Monoclinic RbTlTeSe4 from first principles

This crystal was modelled from KTlTeSe4 (Cm; itself a constructed crystal) by replacing K by Rb.

r2SCAN: meta-GGA DFT (our DFT code), gave the structure
HSE06: hybrid DFT (VASP), at the r2SCAN geometry
PBEsol: plane-wave DFT (our DFT code), relaxed for itself
RPA@r2SCAN: random-phase approximation (VASP), at the r2SCAN geometry

Computing times, on virtual CPUs of a shared Intel Xeon server
Method | k-points | One run
r2SCAN (our DFT code) | 4×4×6 | 2.5 min on 2 CPUs
PBEsol (our DFT code) | 4×4×6 | 2.4 min on 1 CPU
MGGAC (VASP) | 4×4×6 | not given
r2SCAN+SOC (our DFT code) | 4×4×6 | 4.4 min on 2 CPUs
HSE06 (VASP) | 2×2×3 | not given
DD-r2SCANH (VASP) | 2×2×3 | not given
RPA@r2SCAN (VASP) | n/a | not given
One run is the wall time to compute the 7-atom cell from scratch, at fixed geometry with those k-points, plus any analysis of its bands, orbitals and charges, which differs between methods. One run of DD-r2SCANH (VASP) leaves out the run for its permittivity. The RPA's time for a cell covers about twenty starts of its program, on the primitive cell and several k-meshes, which count as one run.

Spin-orbit coupling is left out of the properties listed below, though the crystal holds Te and Tl. The RPA's numerical error is about 5 meV per atom in a crystal with a clear gap and 15 in one without, or at times three times that, so it doesn't resolve smaller differences.

The crystal is monoclinic (Cm). Its primitive cell in extended XYZ format, in Å:
7
Lattice="-6.9579 0.0226 -0.1309 -1.5049 6.7933 -0.1309 1.833 -1.4763 -4.6479" pbc="T T T"
Rb -8.452 6.807 -0.288
Se -5.091 1.538 -2.862
Se -2.587 4.647 -2.862
Se -7.585 3.439 -0.453
Se -4.976 6.678 -0.453
Te -5.087 4.097 -1.661
Tl -1.802 1.452 -3.27

At 0 K, r2SCAN finds no imaginary vibration at the zone centre.

Property | Method and value
Band gap (eV) | r2SCAN gives 0.99, HSE06 gives 1.41, PBEsol gives 0.47
Formation energy (eV/atom) | r2SCAN gives −0.489, PBEsol gives −0.390, RPA@r2SCAN gives −0.485
Volume per atom (Å³) | r2SCAN gives 31.75, PBEsol gives 29.59
Bulk modulus (GPa) | PBEsol gives 23
Harmonic-mean electron mass (m_e) | r2SCAN gives 0.335, PBEsol gives 0.212
Harmonic-mean hole mass (m_e) | PBEsol gives 0.55

In r2SCAN the gap is indirect; the valence edge is mainly Se p.